Relaxed point defects in ZnBe3Se4 (I-42m)

Each is one defect in a periodic cell, named by the atoms that it adds and removes. Nearby atoms may have rearranged, and its site needn't be the most stable one. Unless it was free, the lattice is the bulk crystal's, which may come from another functional.

As in place of one Se atom (AsBe18Se23Zn6, charge -1), loosely relaxed in r2SCAN:
48
Lattice="2.6473 -7.9418 -5.272 2.6473 7.9418 -5.272 7.9418 -2.6473 5.272" pbc="T T T"
Be 5.275 -2.637 -7.918
Se 4.058 -4.05 -6.67
Se 6.535 -1.254 -6.651
Se 4.042 1.243 -6.652
Zn 2.654 -2.666 -5.275
Zn 7.938 -2.641 -5.266
Be 5.289 -0.008 -5.291
Zn 2.722 -7.86 -5.209
Be 5.263 -5.324 -5.245
As 4.075 -6.521 -3.878
Se 6.554 -4.038 -3.89
Se 11.829 -4.05 -3.92
Se 4.053 -1.25 -3.896
Se 9.354 -1.24 -3.884
Se 6.55 1.245 -3.911
Se 4.047 4.053 -3.894
Be 5.262 -7.901 -2.671
Be 2.695 -5.331 -2.676
Be 7.934 -5.292 -2.632
Be 5.294 -2.659 -2.635
Be 10.604 -2.659 -2.644
Be 2.645 -0.014 -2.63
Be 7.944 0.004 -2.641
Be 5.295 2.637 -2.649
Se 9.176 -9.196 -1.394
Se 6.725 -6.713 -1.377
Se 3.882 -3.875 -1.372
Se 9.19 -3.887 -1.377
Se 1.396 -1.408 -1.385
Se 6.703 -1.404 -1.386
Se 3.889 1.415 -1.402
Se 9.186 1.409 -1.384
Se 6.696 3.889 -1.392
Be 7.963 -7.941 -0.003
Zn 5.303 -5.298 -0.041
Be 7.939 -2.653 0
Be 2.652 -2.634 -0.004
Zn 5.276 0.008 -0.012
Zn 10.587 -0.008 -0.001
Be 7.93 2.644 -0.001
Se 9.19 -6.694 1.39
Se 6.692 -3.9 1.375
Se 3.898 -1.395 1.382
Se 9.184 -1.405 1.384
Se 6.687 1.398 1.382
Be 7.957 -5.292 2.626
Be 5.291 -2.639 2.62
Be 7.932 -0.006 2.646

As in place of one Se atom (AsBe18Se23Zn6, charge +3), loosely relaxed in r2SCAN:
48
Lattice="2.6473 -7.9418 -5.272 2.6473 7.9418 -5.272 7.9418 -2.6473 5.272" pbc="T T T"
Be 5.614 -2.328 -8.228
Be 8.273 -0.305 -7.629
Se 4.107 1.281 -6.698
Se 6.573 -1.213 -6.646
Se 3.794 -4.48 -6.22
Be 5.732 -5.102 -5.512
Zn 7.996 -2.693 -5.265
Be 10.528 -0.03 -5.255
Be 5.289 0.063 -5.259
Zn 7.909 2.662 -5.276
Be 5.267 5.31 -5.255
As 3.548 -6.01 -4.289
Se 11.86 -4.05 -3.891
Se 9.33 -1.267 -3.875
Se 4.08 -1.232 -3.908
Se 6.569 1.238 -3.903
Se 4.06 4.012 -3.885
Se 6.567 -4.085 -3.834
Be 2.644 -0.024 -2.662
Be 7.893 5.189 -2.654
Be 8.026 -5.326 -2.621
Be 5.295 -2.598 -2.627
Be 10.617 -2.62 -2.63
Be 7.931 -0.016 -2.631
Be 5.345 2.611 -2.643
Be 10.495 2.681 -2.558
Be 2.549 -5.043 -2.499
Se 9.037 -9.248 -1.429
Se 6.7 -6.672 -1.388
Se 9.224 -3.882 -1.399
Se 3.905 -3.802 -1.351
Se 1.395 -1.413 -1.388
Se 6.732 -1.431 -1.388
Se 3.965 1.323 -1.405
Se 9.172 1.382 -1.38
Se 6.698 3.816 -1.365
Be 7.959 -2.669 -0.008
Zn 5.399 -0.019 0.018
Zn 10.565 -0.001 -0.006
Be 7.961 2.589 0.027
Zn 10.529 -5.205 0.081
Se 3.924 -1.42 1.35
Se 9.083 -6.65 1.377
Se 6.7 -3.925 1.359
Se 9.21 -1.43 1.379
Se 6.767 1.366 1.442
Be 7.863 -0.175 2.634
Zn 7.918 -2.648 5.188

As in place of one Se atom (AsBe18Se23Zn6, atomic moments summing to 0.6 μB), loosely relaxed in r2SCAN:
48
Lattice="2.6473 -7.9418 -5.272 2.6473 7.9418 -5.272 7.9418 -2.6473 5.272" pbc="T T T"
Be 5.307 -2.614 -7.906
Se 4.046 -4.032 -6.692
Se 6.546 -1.246 -6.623
Se 4.054 1.246 -6.629
Be 5.242 -5.342 -5.382
Be 5.297 -0.003 -5.262
Zn 2.661 2.658 -5.258
Zn 7.915 -2.672 -5.249
Be 10.604 0.009 -5.231
Se 6.481 -4.117 -3.878
Se 11.889 -3.983 -3.9
Se 4.054 -1.255 -3.887
Se 9.34 -1.262 -3.875
Se 6.553 1.246 -3.882
Se 4.054 4.069 -3.872
As 4.108 -6.476 -3.777
Be 2.659 0.003 -2.654
Be 5.313 -7.928 -2.606
Be 2.66 -5.274 -2.603
Be 7.94 -5.309 -2.619
Be 5.287 -2.654 -2.621
Be 10.602 -2.638 -2.618
Be 7.951 0.003 -2.626
Be 5.316 2.659 -2.643
Se 9.195 -9.149 -1.37
Se 9.181 -3.885 -1.381
Se 1.44 -1.394 -1.377
Se 6.698 -1.398 -1.379
Se 3.911 1.404 -1.415
Se 9.19 1.419 -1.364
Se 6.705 3.905 -1.367
Se 6.728 -6.702 -1.338
Se 3.894 -3.857 -1.339
Zn 5.309 -5.286 0.017
Zn 10.587 -5.297 -0.002
Be 2.666 -2.625 0.037
Be 7.942 -2.639 0.002
Zn 5.292 0.011 0.01
Zn 0.076 0.073 -0.044
Be 7.964 2.68 0.001
Se 9.195 -6.674 1.411
Se 6.711 -3.881 1.401
Se 3.916 -1.389 1.415
Se 9.189 -1.389 1.38
Se 6.707 1.431 1.374
Be 7.937 0.018 2.619
Be 7.948 -5.283 2.651
Be 5.312 -2.636 2.651

As in place of one Se atom (AsBe18Se23Zn6, charge +2, atomic moments summing to 0.7 μB), relaxed in r2SCAN:
48
Lattice="2.6473 -7.9418 -5.272 2.6473 7.9418 -5.272 7.9418 -2.6473 5.272" pbc="T T T"
Be 5.303 -2.627 -7.946
Be 5.302 2.737 -7.788
Se 4.008 -4.013 -6.781
Se 6.516 -1.214 -6.672
Se 4.071 1.239 -6.66
Be 5.2 -5.374 -5.61
Zn 8.079 -2.506 -5.453
Be 5.284 0.002 -5.239
Be 10.632 -0.023 -5.158
Zn 7.96 2.657 -5.233
Be 5.277 5.349 -5.169
Se 11.88 -3.984 -3.914
Se 4.035 -1.286 -3.934
Se 9.326 -1.28 -3.851
Se 6.55 1.241 -3.899
Se 4.041 4.058 -3.888
Se 6.189 -4.406 -3.774
As 4.359 -6.227 -3.716
Be 2.646 -0.017 -2.713
Be 5.297 2.644 -2.677
Be 7.929 -5.405 -2.595
Be 5.184 -2.673 -2.596
Be 10.59 -2.661 -2.612
Be 7.911 -0.004 -2.62
Be 10.591 2.653 -2.605
Be 5.389 -7.899 -2.53
Se 3.914 1.357 -1.496
Se 9.2 -9.127 -1.38
Se 9.149 -3.915 -1.429
Se 6.68 -1.459 -1.432
Se 1.455 -1.389 -1.38
Se 9.178 1.409 -1.389
Se 6.708 3.867 -1.399
Se 6.765 -6.739 -1.252
Se 3.856 -3.837 -1.257
Zn 5.286 -0.03 -0.051
Zn 10.566 -5.314 -0.04
Be 7.922 -2.67 -0.014
Zn 10.586 0.011 0
Be 7.954 2.652 0.014
Se 9.179 -1.412 1.331
Se 6.67 1.4 1.327
Se 9.226 -6.686 1.422
Se 6.708 -3.885 1.405
Se 3.91 -1.353 1.422
Be 7.928 0.011 2.553
Be 5.314 -2.632 2.652
Zn 7.902 -2.681 5.116
